Relaxed point defects in SrLaInS4 (Pmc21)

Each is one defect in a periodic cell, named by the atoms that it adds and removes. Nearby atoms may have rearranged, and its site needn't be the most stable one. Unless it was free, the lattice is the bulk crystal's, which may come from another functional.

S in place of one La atom (In12La11S49Sr12, charge -3), relaxed in r2SCAN+rVV10:
84
Lattice="0 0 11.5206 12.1044 0 0 0 14.5412 0" pbc="T T T"
S 2.003 7.893 0.029
S 8.038 13.859 0.149
S 0.014 13.99 0.2
S 4.059 13.981 0.199
In 4.003 9.332 0.663
In 0.012 9.358 0.675
In 8.041 9.363 0.68
S 4.037 5.01 0.828
S 12.099 5.013 0.819
S 8.068 4.958 0.851
La 0.007 2.207 1.276
La 4.031 2.208 1.269
La 8.069 2.151 1.274
S 1.979 11.112 1.508
S 6.035 11.036 1.632
S 9.989 11.034 1.699
La 2.022 6.046 2.579
La 6.051 5.917 2.694
La 10.103 5.91 2.692
S 6.048 0.846 2.811
S 10.095 0.832 2.803
S 2.02 0.881 2.839
S 8.091 7.999 2.886
S 0.025 8.112 2.978
S 4.062 8.093 2.97
Sr 4.036 13.131 3.088
Sr 8.072 13.144 3.096
Sr 12.101 13.124 3.083
S 8.092 3.818 4.017
S 12.009 3.785 4.043
S 4.131 3.781 4.064
Sr 6.177 9.485 4.448
Sr 10.056 9.468 4.441
Sr 2.099 9.255 4.893
S 2.001 12.183 5.011
In 6.031 1.989 5.112
In 10.106 2.008 5.095
S 6.069 12.305 5.074
S 10.089 12.269 5.098
In 2.03 1.953 5.156
S 2.018 6.409 5.434
S 6.112 6.573 5.508
S 10.071 6.591 5.502
S 8.077 0.61 5.844
S 0 0.578 5.891
S 4.032 0.556 5.894
In 4.084 5.2 6.376
In 8.089 5.188 6.356
In 12.067 5.199 6.381
S 4.435 9.577 6.604
S 8.167 9.517 6.698
S 11.87 9.553 6.709
La 3.97 12.233 7.096
La 0.031 12.319 7.132
La 8.063 12.328 7.083
S 2.014 3.424 7.249
S 6.094 3.441 7.264
S 10.059 3.457 7.264
S 1.549 9.791 7.707
S 4.141 6.408 8.566
S 11.971 6.437 8.571
S 8.066 6.462 8.637
La 6.002 8.604 8.562
S 6.026 13.666 8.589
S 10.072 13.702 8.609
La 10.086 8.611 8.701
S 2.016 13.695 8.663
Sr 0.002 1.409 8.786
Sr 4.028 1.395 8.782
Sr 8.058 1.369 8.756
S 7.954 10.622 9.9
S 4.153 10.821 9.992
Sr 2.008 5.33 10.105
S 11.708 10.855 10.052
Sr 6.061 5.073 10.21
Sr 10.067 5.061 10.206
S 6.061 2.258 10.782
S 10.075 2.252 10.785
S 2.017 2.408 10.762
In 5.994 12.452 10.898
In 2.055 12.599 10.965
In 10.107 12.565 10.988
S 10.082 7.847 11.504
S 6.033 7.86 11.457

S in place of one La atom (In12La11S49Sr12, charge -5), relaxed in r2SCAN+rVV10:
84
Lattice="0 0 11.5206 12.1044 0 0 0 14.5412 0" pbc="T T T"
S 0.055 13.906 0.178
S 3.976 13.906 0.18
S 8.066 13.868 0.226
In 8.072 9.349 0.632
In 0.021 9.362 0.64
In 4.019 9.368 0.645
S 8.068 4.936 0.847
S -0.001 4.972 0.811
S 4.033 4.973 0.813
La 0.004 2.155 1.241
La 4.03 2.158 1.241
La 8.064 2.148 1.298
S 2.009 11.096 1.403
S 9.998 11.028 1.749
S 6.108 11.028 1.75
La 2.016 6.064 2.535
La 6.046 5.941 2.655
La 10.091 5.943 2.656
S 6.037 0.785 2.766
S 10.101 0.787 2.764
S 2.019 0.857 2.84
S 8.066 8.008 2.893
S 4.026 8.093 2.95
S 0.007 8.097 2.95
Sr 0.008 13.062 3.127
Sr 4.027 13.061 3.13
Sr 8.068 13.099 3.174
S 4.191 3.779 4.008
S 8.068 3.78 3.989
S 11.948 3.779 4.009
Sr 6.09 9.472 4.501
Sr 10.043 9.475 4.499
Sr 2.017 9.241 4.932
In 6.047 1.997 5.051
In 10.091 1.997 5.05
S 2.017 12.142 5.09
In 2.022 1.805 5.204
S 6.061 12.27 5.155
S 10.08 12.275 5.156
S 2.017 6.379 5.382
S 6.099 6.548 5.481
S 10.039 6.553 5.485
S 4.1 0.539 5.846
S 12.044 0.545 5.847
S 8.069 0.595 5.799
In 4.077 5.177 6.323
In 8.071 5.162 6.348
In 12.061 5.178 6.321
S 4.256 9.496 6.658
S 8.068 9.479 6.657
S 11.879 9.502 6.657
La 8.066 12.285 7.141
S 2.024 3.414 7.174
S 6.114 3.425 7.245
S 10.031 3.424 7.246
La 0.063 12.236 7.29
La 3.971 12.232 7.295
S 4.145 6.321 8.545
S 11.991 6.318 8.545
La 10.123 8.578 8.549
S 2.019 14.079 8.476
S 8.066 6.399 8.621
La 6.013 8.58 8.551
S 6.086 13.732 8.648
S 10.054 13.732 8.646
Sr 8.068 1.392 8.709
Sr 4.069 1.49 8.711
Sr 12.069 1.488 8.714
S 2.012 10.85 8.817
S 8.066 10.478 9.788
Sr 2.017 5.316 10.116
S 4.733 10.746 10.054
S 11.396 10.741 10.06
Sr 6.069 5.062 10.22
Sr 10.064 5.06 10.216
In 2.02 12.529 10.673
S 6.078 2.245 10.783
S 10.057 2.245 10.787
S 2.017 2.409 10.757
In 6.053 12.562 11.022
In 10.085 12.573 11.022
S 6.047 7.799 11.505
S 10.096 7.795 11.504
S 2.022 7.879 11.517

S in place of one La atom (In12La11S49Sr12, charge -2, atomic moments summing to 0.7 μB), loosely relaxed in r2SCAN+rVV10:
84
Lattice="0 0 11.5206 12.1044 0 0 0 14.5412 0" pbc="T T T"
S 1.997 7.874 0.056
S 8.045 13.845 0.156
S 0.01 13.965 0.189
S 4.061 13.971 0.198
In 4.008 9.322 0.636
In 12.103 9.34 0.661
In 8.038 9.357 0.66
S 4.044 5.006 0.832
S 12.084 5.01 0.826
S 8.065 4.954 0.861
La 8.073 2.135 1.276
La 0.01 2.201 1.269
La 4.027 2.203 1.271
S 1.988 11.082 1.535
S 6.031 11.022 1.623
S 10.033 11.024 1.647
La 2.016 6.005 2.598
La 6.051 5.898 2.715
La 10.096 5.902 2.712
S 6.045 0.849 2.833
S 10.099 0.833 2.824
S 2.018 0.877 2.851
S 8.078 8.023 2.882
S 4.083 8.065 2.931
S 12.09 8.091 2.965
Sr 4.038 13.142 3.089
Sr 8.068 13.139 3.098
Sr 12.1 13.13 3.076
S 8.096 3.838 4.041
S 4.117 3.796 4.059
S 12.02 3.8 4.051
Sr 6.125 9.441 4.482
Sr 10.047 9.44 4.466
Sr 2.09 9.329 4.623
S 1.999 12.203 5.028
In 6.031 1.99 5.13
In 10.099 2.011 5.11
S 10.103 12.229 5.1
S 6.048 12.254 5.092
In 2.022 1.964 5.158
S 2.017 6.501 5.445
S 6.1 6.595 5.54
S 10.077 6.626 5.545
S 8.074 0.591 5.844
S 4.027 0.56 5.894
S 12.101 0.579 5.895
In 4.051 5.217 6.366
In 8.085 5.192 6.376
In 12.095 5.214 6.375
S 4.193 9.515 6.61
S 0.02 9.464 6.729
S 8.121 9.517 6.705
La 0.036 12.337 7.128
La 3.962 12.27 7.11
La 8.064 12.342 7.091
S 2.014 3.457 7.243
S 6.091 3.451 7.265
S 10.054 3.468 7.265
S 1.671 9.858 7.896
S 4.125 6.409 8.57
S 11.987 6.436 8.579
S 8.059 6.487 8.643
La 5.964 8.587 8.559
La 10.106 8.575 8.65
S 6.027 13.676 8.606
S 10.077 13.708 8.62
S 2.013 13.723 8.674
Sr 0.002 1.437 8.781
Sr 4.031 1.424 8.779
Sr 8.056 1.39 8.75
S 7.984 10.632 9.885
S 4.134 10.82 9.953
S 11.783 10.815 9.973
Sr 2.008 5.325 10.124
Sr 6.056 5.075 10.211
Sr 10.064 5.064 10.21
S 10.074 2.249 10.786
S 6.062 2.257 10.789
S 2.018 2.407 10.762
In 6.003 12.457 10.908
In 10.108 12.542 10.96
In 2.059 12.602 10.977
S 6.037 7.872 11.411
S 10.071 7.864 11.454

S in place of one La atom (In12La11S49Sr12, charge -4, atomic moments summing to 0.7 μB), loosely relaxed in r2SCAN+rVV10:
84
Lattice="0 0 11.5206 12.1044 0 0 0 14.5412 0" pbc="T T T"
S 2.021 7.879 0.016
S 0 13.907 0.191
S 4.032 13.907 0.192
S 8.068 13.872 0.207
In 8.072 9.333 0.639
In 0.023 9.352 0.649
In 4.016 9.356 0.654
S 8.07 4.946 0.85
S 4.041 4.982 0.813
S 12.095 4.982 0.812
La 0.003 2.172 1.248
La 4.031 2.172 1.248
La 8.064 2.147 1.284
S 2.011 11.079 1.49
S 6.081 11.022 1.681
S 10.036 11.022 1.683
La 2.016 6.035 2.551
La 6.05 5.93 2.67
La 10.088 5.933 2.67
S 6.041 0.794 2.774
S 10.096 0.796 2.772
S 2.018 0.854 2.835
S 8.067 8.021 2.894
S 4.041 8.071 2.945
S 12.096 8.073 2.945
Sr 0.006 13.082 3.132
Sr 4.027 13.08 3.132
Sr 8.069 13.104 3.148
S 4.183 3.782 4.006
S 8.066 3.789 4.001
S 11.945 3.784 4.007
Sr 6.075 9.46 4.508
Sr 10.061 9.461 4.505
Sr 2.016 9.263 4.837
In 6.049 1.999 5.056
In 10.09 1.995 5.058
S 2.017 12.159 5.12
S 6.047 12.261 5.142
S 10.093 12.263 5.145
In 2.021 1.806 5.199
S 2.015 6.4 5.391
S 6.096 6.562 5.502
S 10.041 6.565 5.503
S 4.093 0.532 5.845
S 12.051 0.534 5.847
S 8.069 0.587 5.802
In 4.066 5.176 6.32
In 8.069 5.153 6.347
In 12.067 5.175 6.319
S 4.191 9.517 6.665
S 8.069 9.5 6.666
S 11.944 9.52 6.666
La 8.068 12.31 7.119
S 2.02 3.408 7.171
S 6.104 3.425 7.24
S 10.037 3.423 7.239
La 0.064 12.241 7.259
La 3.973 12.241 7.258
S 4.139 6.321 8.544
S 11.996 6.32 8.544
La 5.997 8.543 8.506
La 10.14 8.542 8.507
S 2.018 14.01 8.518
S 8.066 6.402 8.616
S 6.07 13.728 8.624
S 10.069 13.727 8.623
Sr 8.068 1.393 8.711
Sr 4.058 1.486 8.706
Sr 12.078 1.485 8.709
S 2.022 10.778 9.192
S 8.067 10.59 9.853
S 4.643 10.726 9.946
S 11.494 10.724 9.95
Sr 2.016 5.312 10.124
Sr 6.07 5.06 10.218
Sr 10.064 5.062 10.216
S 6.069 2.243 10.778
S 10.065 2.245 10.782
S 2.017 2.395 10.757
In 2.017 12.654 10.837
In 6.083 12.519 10.961
In 10.055 12.518 10.961
S 6.045 7.829 11.458
S 10.099 7.827 11.461

S in place of one In atom (In11La12S49Sr12, charge +1), relaxed in r2SCAN+rVV10:
84
Lattice="0 0 11.5206 12.1044 0 0 0 14.5412 0" pbc="T T T"
S 8.069 13.843 0.104
S 0.3 13.921 0.059
S 3.737 13.921 0.058
In 8.07 9.235 0.629
In 0.051 9.422 0.662
In 3.985 9.428 0.662
S 8.068 4.943 0.899
S 0.012 5.029 0.895
S 4.024 5.033 0.898
La 8.072 2.112 1.294
La 0.031 2.257 1.329
La 4.002 2.26 1.328
S 6.009 11.094 1.533
S 10.132 11.092 1.53
S 2.018 10.994 1.73
S 5.999 0.817 2.82
S 10.141 0.813 2.821
La 2.017 5.94 2.779
La 6.053 5.907 2.759
La 10.088 5.901 2.751
S 2.018 0.873 2.876
S 4.042 8.027 2.889
S 8.07 8.048 2.9
S 12.093 8.025 2.891
Sr 8.069 13.12 3.034
Sr 0.053 13.1 3.083
Sr 3.983 13.101 3.083
S 4.055 3.834 4.091
S 8.059 3.8 4.106
S 12.066 3.832 4.089
Sr 2.016 9.471 4.446
Sr 6.044 9.423 4.486
Sr 10.094 9.422 4.486
In 6.048 2.002 5.141
In 10.106 1.996 5.143
S 6.039 12.249 5.061
S 10.103 12.247 5.06
In 2.027 1.97 5.183
S 2.018 12.3 5.18
S 2.015 6.627 5.614
S 6.063 6.622 5.611
S 10.072 6.619 5.607
S 0.012 0.585 5.933
S 4.037 0.582 5.928
S 8.074 0.616 5.887
In 4.039 5.209 6.39
In 8.068 5.182 6.403
In 12.093 5.208 6.389
S 0.008 9.518 6.615
S 4.024 9.516 6.614
S 8.068 9.564 6.639
La 8.073 12.389 7.034
La 4.072 12.304 7.107
La 12.069 12.306 7.109
S 2.02 3.497 7.275
S 6.055 3.49 7.304
S 10.089 3.489 7.301
La 2.016 8.623 8.473
La 6.043 8.587 8.475
La 10.095 8.584 8.472
S 0.003 6.473 8.648
S 4.03 6.474 8.648
Sr 4.065 1.542 8.75
S 8.068 6.455 8.661
S 6.033 13.707 8.66
S 10.109 13.707 8.661
Sr 8.071 1.404 8.82
Sr 12.078 1.54 8.754
S 2.019 13.753 8.8
S 4.227 10.659 9.763
S 8.071 10.653 9.839
S 11.911 10.656 9.764
Sr 6.05 5.107 10.274
Sr 10.087 5.107 10.273
Sr 2.018 5.165 10.278
S 6.016 2.248 10.843
S 10.124 2.25 10.841
S 2.018 2.342 10.797
In 6.138 12.301 10.787
In 10.001 12.301 10.786
S 2.02 13.031 10.849
S 2.021 7.988 11.323
S 6.018 7.924 11.376
S 10.124 7.925 11.374

Sr in place of one S atom (In12La12S47Sr13, charge +2), relaxed in r2SCAN+rVV10:
84
Lattice="0 0 11.5206 12.1044 0 0 0 14.5412 0" pbc="T T T"
S 0.017 13.89 0.098
S 4.081 13.929 0.087
S 8.106 13.931 0.182
S 0.041 5.058 0.745
In 0.007 9.348 0.702
In 4.117 9.3 0.686
In 8.048 9.327 0.673
S 4.122 4.991 0.933
S 8.079 4.976 0.864
La 0.014 2.237 1.339
La 4.017 2.161 1.315
La 8.091 2.177 1.404
S 6.084 11.041 1.52
S 2.051 11.021 1.571
S 10.081 11.013 1.564
La 10.09 6.031 2.527
S 2.006 0.484 2.567
La 1.995 5.957 2.629
La 6.095 5.912 2.756
S 6 0.841 2.92
S 10.169 0.771 2.877
S 4.073 8.038 2.924
S 7.99 8.077 2.895
Sr 4.137 12.967 2.92
Sr 12.09 12.951 2.891
S 12.08 8.13 2.996
Sr 8.082 13.163 3.083
S 11.588 3.862 3.734
S 3.233 3.582 3.908
S 7.853 3.731 4.128
Sr 2.098 9.515 4.447
Sr 9.951 9.55 4.41
Sr 6.039 9.268 4.669
In 2.364 1.393 4.786
S 6.088 12.143 5.025
S 10.184 12.323 5.045
S 2.072 12.362 5.024
In 10.071 2.127 5.055
In 6.316 1.903 5.25
S 9.766 6.671 5.37
S 2.049 6.615 5.46
S 5.909 6.351 5.659
S 8.264 0.519 5.927
S 4.256 0.635 6.094
S 0.289 1.075 6.136
In 11.947 7.168 6.155
Sr 0.704 4.048 6.318
In 7.995 5.084 6.548
S 3.983 9.547 6.709
S 8.114 9.534 6.723
S 12.069 9.611 6.655
In 4.003 4.813 6.822
La 4.109 12.335 7.046
La 8.11 12.333 7.016
La 0.074 12.49 6.959
S 10.013 3.468 7.334
S 6.291 3.312 7.496
S 0.043 6.552 8.587
La 6.058 8.658 8.599
S 2.081 13.588 8.629
S 6.137 13.584 8.623
S 10.12 13.555 8.611
S 8.111 6.569 8.683
La 2.095 8.772 8.722
La 10.044 8.778 8.747
S 4.058 6.701 8.821
Sr 8.141 1.328 8.895
Sr 4.163 1.251 8.999
Sr 12.07 1.115 9.141
S 0.025 10.656 9.927
S 4.06 10.678 9.929
S 8.122 10.693 9.93
Sr 10.102 5.045 10.14
Sr 6.09 5.073 10.232
Sr 2.123 5.208 10.291
S 2.044 2.378 10.688
S 6.109 2.256 10.922
S 10.099 2.272 10.906
In 2.072 12.497 10.953
In 6.11 12.547 10.954
In 10.072 12.521 10.961
S 6.1 7.878 11.398
S 2.026 7.905 11.507
S 10.105 7.858 11.464

Sr in place of one S atom (In12La12S47Sr13, charge +4), loosely relaxed in r2SCAN+rVV10:
84
Lattice="0 0 11.5206 12.1044 0 0 0 14.5412 0" pbc="T T T"
S 0.086 13.906 0.132
S 4.078 13.858 0.081
S 8.12 13.919 0.198
In 8.023 9.287 0.616
In 0.006 9.345 0.704
In 4.091 9.311 0.696
S 8.088 4.968 0.828
S 0.03 5.053 0.788
S 4.055 4.863 1.07
La 4.057 2.042 1.178
La 12.099 2.238 1.315
La 8.089 2.176 1.395
S 6.059 11 1.527
S 10.119 11.012 1.538
S 2.053 11.01 1.578
La 10.094 6.022 2.532
La 6.135 6.005 2.625
S 2.036 0.663 2.682
La 1.97 5.947 2.72
S 8.031 8.122 2.85
S 10.165 0.791 2.87
S 5.98 0.866 2.903
S 4.047 8.015 2.932
Sr 0.015 12.996 2.912
Sr 4.119 12.994 2.943
S 0.001 8.106 3.016
Sr 8.083 13.174 3.084
S 11.649 3.865 3.752
S 7.848 3.765 4.134
Sr 2.098 9.552 4.436
Sr 9.975 9.575 4.403
Sr 6.047 9.41 4.543
S 3.265 3.736 4.626
In 2.355 1.341 4.983
In 10.037 2.127 5.032
S 6.078 12.215 5.03
S 2.071 12.391 5.037
S 10.18 12.353 5.038
In 6.279 1.908 5.22
S 9.802 6.677 5.363
S 6.173 6.59 5.524
S 2.084 6.659 5.543
S 8.228 0.551 5.94
S 4.304 0.543 6.131
S 0.233 1.098 6.212
In 11.951 7.206 6.176
Sr 0.578 4.078 6.385
In 4.366 5.199 6.411
In 8.067 5.085 6.534
S 4.008 9.473 6.672
S 8.098 9.53 6.7
S 12.063 9.625 6.667
La 8.101 12.325 7.001
La 0.061 12.492 6.967
La 4.108 12.263 7.076
S 9.908 3.444 7.341
S 6.036 3.444 7.37
La 6.055 8.611 8.538
S 3.992 6.401 8.592
S 0.036 6.521 8.586
S 6.142 13.535 8.647
S 10.096 13.513 8.647
S 2.08 13.556 8.627
S 8.076 6.534 8.68
La 2.07 8.752 8.678
La 10.013 8.779 8.757
Sr 8.135 1.294 8.881
Sr 4.163 1.144 9.01
Sr 12.061 1.057 9.183
S 0.038 10.645 9.919
S 4.031 10.61 9.883
S 8.026 10.614 9.917
Sr 10.098 5.043 10.143
Sr 6.053 5.027 10.231
Sr 2.091 5.226 10.398
S 2.054 2.397 10.606
S 6.135 2.224 10.855
S 10.082 2.264 10.892
In 2.069 12.418 10.917
In 6.159 12.512 10.967
In 10.136 12.562 11.011
S 6.012 7.808 11.375
S 10.118 7.841 11.458
S 2.041 7.907 11.475

Sr in place of one S atom (In12La12S47Sr13, charge -2), relaxed in r2SCAN+rVV10:
84
Lattice="0 0 11.5206 12.1044 0 0 0 14.5412 0" pbc="T T T"
S 8.13 14.014 0.043
S 12.027 14.027 0.059
S 1.953 7.922 0.176
S 4.074 13.968 0.189
S 12.041 5.044 0.688
In 8.068 9.374 0.653
S 8.029 5.027 0.768
S 3.955 5.072 0.816
In 11.975 9.333 0.753
La 8.068 2.232 1.228
La 12.061 2.226 1.2
In 4.134 9.415 1.169
La 4.063 2.221 1.262
S 10.074 11.028 1.541
S 1.562 11.301 1.545
S 6.449 11.261 1.584
La 1.864 5.717 2.64
La 10 5.915 2.64
S 6.115 0.79 2.752
S 10.051 0.858 2.763
La 6.013 5.855 2.762
S 2.013 0.988 2.914
S 8.007 8.073 2.883
S 12.082 7.954 3.021
Sr 8.121 13.171 3.043
Sr 4.092 13.219 3.074
Sr 12.063 13.3 3.069
S 11.755 3.777 3.661
S 3.685 7.43 3.729
S 4.403 3.655 3.779
S 8.085 3.798 3.981
Sr 2.031 9.781 3.975
Sr 5.938 9.306 4.522
Sr 10.044 9.384 4.488
In 6.175 2.027 5.013
In 10.049 2.075 5.024
S 6.051 12.156 5.022
S 10.11 12.177 5.024
S 2.043 12.417 5.036
In 2.027 1.589 5.384
S 9.999 6.654 5.531
S 6.192 6.552 5.574
S 8.114 0.583 5.831
S 4.222 0.518 5.871
S 11.946 0.499 5.858
In 12.091 5.084 6.077
In 4.213 4.773 6.25
In 8.124 5.216 6.406
Sr 2.336 7.193 6.399
S 0.253 9.489 6.535
S 8.016 9.539 6.627
S 3.911 9.599 6.72
La 0.002 12.284 7.016
La 8.077 12.34 7.007
La 4.063 12.362 7.057
S 10.12 3.531 7.207
S 6.259 3.382 7.31
S 1.97 2.988 7.458
La 10.129 8.626 8.407
S 0.161 6.751 8.633
S 2.008 13.608 8.611
S 6.08 13.638 8.621
S 10.089 13.622 8.56
S 8.05 6.582 8.657
La 6.035 8.747 8.661
Sr 4.05 1.339 8.818
Sr 12.079 1.305 8.826
Sr 8.08 1.359 8.774
S 3.934 6.829 8.812
La 2.03 9.069 9.182
S 8.12 10.703 9.79
S 11.903 10.734 9.8
S 4.114 10.834 10.004
Sr 2.001 5.135 10.141
Sr 10.116 5.163 10.078
Sr 5.994 5.199 10.184
S 6.046 2.351 10.75
S 10.055 2.366 10.704
S 2.033 2.294 10.806
In 10.056 12.506 10.887
In 6.115 12.552 10.955
In 2.016 12.731 11
S 10.061 7.929 11.342
S 6.059 7.959 11.447

Sr in place of one S atom (In12La12S47Sr13, charge +3, atomic moments summing to 0.5 μB), loosely relaxed in r2SCAN+rVV10:
84
Lattice="0 0 11.5206 12.1044 0 0 0 14.5412 0" pbc="T T T"
S 0.032 13.89 0.112
S 4.071 13.913 0.099
S 8.101 13.924 0.188
In 8.041 9.307 0.649
In 0.006 9.343 0.707
In 4.107 9.301 0.694
S 0.039 5.047 0.761
S 8.089 4.973 0.847
S 4.097 4.957 0.964
La 4.029 2.145 1.308
La 12.099 2.226 1.324
La 8.08 2.174 1.4
S 6.07 11.018 1.531
S 2.047 11.01 1.576
S 10.098 11.009 1.554
La 10.101 6.021 2.533
S 2.009 0.554 2.612
La 1.995 5.936 2.66
La 6.115 5.953 2.69
S 5.99 0.835 2.912
S 10.158 0.779 2.879
S 4.062 8.023 2.93
S 8.011 8.091 2.877
Sr 4.121 12.973 2.928
Sr 12.097 12.968 2.901
S -0.001 8.105 3.015
Sr 8.08 13.16 3.079
S 11.64 3.859 3.746
S 7.853 3.747 4.131
S 3.362 3.641 4.175
Sr 2.105 9.528 4.444
Sr 9.969 9.555 4.408
Sr 6.044 9.344 4.607
In 2.365 1.392 4.854
In 10.054 2.129 5.044
S 6.076 12.185 5.029
S 10.178 12.335 5.045
S 2.065 12.373 5.03
In 6.279 1.907 5.222
S 9.784 6.67 5.369
S 2.075 6.591 5.493
S 6.031 6.477 5.593
S 8.236 0.549 5.939
S 4.259 0.613 6.129
S 0.274 1.092 6.169
In 11.957 7.174 6.159
Sr 0.659 4.05 6.359
In 8.028 5.083 6.541
In 4.19 5.029 6.575
S 3.992 9.517 6.695
S 8.109 9.535 6.713
S 12.083 9.605 6.655
La 8.101 12.337 7.01
La 0.063 12.486 6.968
La 4.102 12.31 7.058
S 9.957 3.462 7.334
S 6.141 3.384 7.432
S 0.051 6.529 8.579
La 6.056 8.638 8.571
S 10.101 13.548 8.622
S 2.072 13.569 8.635
S 6.133 13.563 8.642
S 4.039 6.578 8.719
S 8.098 6.555 8.679
La 2.089 8.762 8.711
La 10.042 8.769 8.747
Sr 8.117 1.327 8.886
Sr 4.149 1.186 9.037
Sr 12.064 1.087 9.163
S 0.032 10.649 9.923
S 4.05 10.653 9.917
S 8.092 10.656 9.93
Sr 10.104 5.046 10.139
Sr 6.075 5.054 10.227
Sr 2.108 5.212 10.33
S 2.044 2.384 10.674
S 6.099 2.245 10.908
S 10.08 2.268 10.896
In 2.068 12.467 10.947
In 6.112 12.534 10.969
In 10.082 12.532 10.974
S 6.066 7.847 11.39
S 10.117 7.846 11.464
S 2.033 7.901 11.496

Sr in place of one La atom (In12La11S48Sr13, charge -1), relaxed in r2SCAN+rVV10:
84
Lattice="0 0 11.5206 12.1044 0 0 0 14.5412 0" pbc="T T T"
S 8.064 13.875 0.12
S 4.035 13.938 0.155
S 12.097 13.935 0.155
In 8.072 9.335 0.645
In 0.001 9.33 0.659
In 4.035 9.329 0.658
S 4.044 4.993 0.863
S 8.069 4.972 0.876
S 12.094 4.993 0.864
La 0 2.18 1.28
La 4.03 2.182 1.28
La 8.073 2.15 1.27
S 6.065 11.028 1.584
S 10.068 11.029 1.584
S 2.014 11.052 1.561
La 2.017 5.946 2.694
La 6.052 5.904 2.741
La 10.085 5.906 2.742
S 6.05 0.87 2.846
S 10.09 0.867 2.849
S 2.016 0.875 2.857
S 8.068 8.036 2.897
S 4.044 8.054 2.919
S 12.092 8.052 2.918
Sr 4.034 13.145 3.048
Sr 8.068 13.142 3.036
Sr 12.101 13.143 3.049
S 4.044 3.846 4.075
S 8.066 3.845 4.073
S 12.086 3.848 4.076
Sr 6.059 9.445 4.494
Sr 10.078 9.446 4.492
Sr 2.014 9.404 4.563
S 2.017 12.25 5.037
S 6.06 12.278 5.037
S 10.075 12.277 5.038
In 6.05 2.017 5.146
In 10.089 2.014 5.147
In 2.02 2.023 5.152
S 2.017 6.588 5.55
S 6.064 6.619 5.583
S 10.072 6.621 5.583
S 0.003 0.623 5.896
S 4.034 0.622 5.896
S 8.068 0.626 5.887
In 4.036 5.215 6.394
In 8.069 5.199 6.392
In 12.1 5.216 6.392
S 4.082 9.576 6.645
S 12.052 9.576 6.646
S 8.068 9.546 6.657
La 4.037 12.359 7.042
La 8.067 12.368 7.048
La 12.102 12.359 7.042
S 2.018 3.49 7.29
S 6.062 3.494 7.286
S 10.077 3.493 7.285
La 6.025 8.632 8.514
La 10.111 8.628 8.514
S 4.066 6.465 8.632
S 8.068 6.506 8.641
S 12.071 6.464 8.631
Sr 2.016 8.658 8.56
S 2.017 13.658 8.633
S 6.05 13.674 8.614
S 10.087 13.673 8.613
Sr 0 1.39 8.802
Sr 4.031 1.39 8.802
Sr 8.069 1.384 8.792
S 4.106 10.746 9.925
S 8.076 10.663 9.858
S 12.039 10.748 9.927
Sr 2.016 5.145 10.213
Sr 6.059 5.105 10.232
Sr 10.078 5.106 10.232
S 2.015 2.307 10.785
S 6.054 2.277 10.789
S 10.084 2.279 10.786
In 2.014 12.538 10.947
In 6.017 12.484 10.915
In 10.111 12.482 10.913
S 6.054 7.9 11.38
S 10.091 7.899 11.38
S 2.018 7.884 11.468

Sr in place of one In atom (In11La12S48Sr13, charge -1), relaxed in r2SCAN+rVV10:
84
Lattice="0 0 11.5206 12.1044 0 0 0 14.5412 0" pbc="T T T"
S 8.073 13.937 0.159
S 4.188 13.99 0.209
S 11.945 13.987 0.205
In 8.073 9.323 0.643
In 0.013 9.308 0.672
In 4.028 9.309 0.67
S 4.037 4.985 0.879
S 8.07 5.002 0.884
S 12.103 4.981 0.88
La 12.085 2.15 1.266
La 4.051 2.155 1.27
La 8.069 2.193 1.268
S 6.069 11.019 1.549
S 10.069 11.015 1.553
S 2.017 10.86 1.787
La 2.016 5.874 2.762
La 6.055 5.892 2.757
La 10.087 5.89 2.759
S 2.016 0.891 2.867
S 6.076 0.913 2.881
S 10.062 0.914 2.882
S 4.046 7.984 2.911
S 8.07 8.027 2.904
S 12.091 7.984 2.912
Sr 8.071 13.167 3.049
Sr 12.096 13.158 3.048
Sr 4.041 13.162 3.052
S 0.002 3.876 4.092
S 4.03 3.876 4.09
S 8.07 3.879 4.097
Sr 2.016 9.432 4.466
Sr 6.049 9.435 4.469
Sr 10.091 9.435 4.47
S 2.015 12.27 5.032
S 6.063 12.263 5.029
S 10.076 12.262 5.029
In 2.02 2.007 5.177
In 6.076 2.039 5.166
In 10.07 2.038 5.168
S 2.017 6.636 5.62
S 6.054 6.643 5.616
S 10.086 6.644 5.617
S 8.071 0.633 5.925
S 4.069 0.653 5.886
S 12.076 0.653 5.888
In -0.001 5.207 6.394
In 4.035 5.209 6.394
In 8.071 5.222 6.406
S -0.001 9.558 6.623
S 4.036 9.562 6.62
S 8.068 9.554 6.63
La 0.005 12.39 7.024
La 4.027 12.392 7.021
La 8.071 12.365 7.046
S 2.021 3.512 7.301
S 6.063 3.522 7.299
S 10.082 3.521 7.301
S 2.017 13.791 8.399
La 2.02 8.626 8.483
La 6.048 8.641 8.504
La 10.09 8.639 8.504
S 0.002 6.495 8.647
S 4.032 6.493 8.649
S 6.057 13.653 8.625
S 10.082 13.658 8.622
S 8.069 6.504 8.66
Sr 4.041 1.382 8.809
Sr 8.069 1.386 8.814
Sr 12.096 1.381 8.81
S 4.135 10.565 9.801
S 12.007 10.563 9.799
S 8.082 10.688 9.859
Sr 2.017 5.1 10.246
Sr 6.053 5.128 10.248
Sr 10.087 5.129 10.249
S 2.017 2.274 10.79
S 6.072 2.32 10.774
S 10.064 2.322 10.774
Sr 2.016 12.375 10.863
In 10.054 12.534 10.94
In 6.084 12.548 10.95
S 2.021 7.893 11.355
S 6.059 7.894 11.383
S 10.088 7.894 11.386
